Relaxed structures from a DFT study of a free-standing (11-20) film of 10 cation layers cut from wurtzite (P63mc) ZnO; with 1 × (3 O replaced by 2 N) on each face per 29 Å² cell

They can include metastable forms, forms that only their symmetry keeps from distorting, and reference structures, such as a clean host or a free molecule. Many lattices were held, and may come from another functional. Learned potentials proposed many of the starting structures, and made any amorphous part.

A film (4 N, 14 O and 20 Zn atoms), relaxed in r2SCAN+rVV10:
38
Lattice="5.2 0 0 0 5.5957 0 0 0 29.6" pbc="T T F"
O 2.092 1.784 7.012
Zn 0.458 1.363 7.661
Zn 2.209 3.375 7.843
N 4.562 0.996 9.034
Zn 2.689 0.814 9.075
N 1.943 4.634 9.085
Zn 0.062 4.848 9.491
O 1.985 1.826 10.683
Zn 5.194 1.876 10.694
Zn 2.569 3.72 10.75
O 4.549 3.726 10.865
Zn 2.593 0.926 12.325
O 4.575 0.94 12.337
O 1.971 4.647 12.397
Zn 5.198 4.678 12.47
Zn 5.196 1.864 13.949
O 1.973 1.846 13.959
Zn 2.589 3.715 14.017
O 4.564 3.721 14.045
Zn 2.588 0.918 15.585
O 4.564 0.923 15.556
O 1.972 4.644 15.642
Zn 5.196 4.662 15.652
Zn 5.196 1.88 17.13
O 1.969 1.85 17.204
Zn 2.591 3.724 17.277
O 4.573 3.738 17.264
O 4.546 0.929 18.736
Zn 2.565 0.923 18.852
O 1.981 4.624 18.919
Zn 5.19 4.675 18.908
Zn 0.058 2.05 20.109
N 1.939 1.836 20.516
Zn 2.685 3.612 20.527
N 4.559 3.794 20.568
Zn 2.205 0.577 21.757
Zn 0.454 4.16 21.941
O 2.089 4.582 22.588
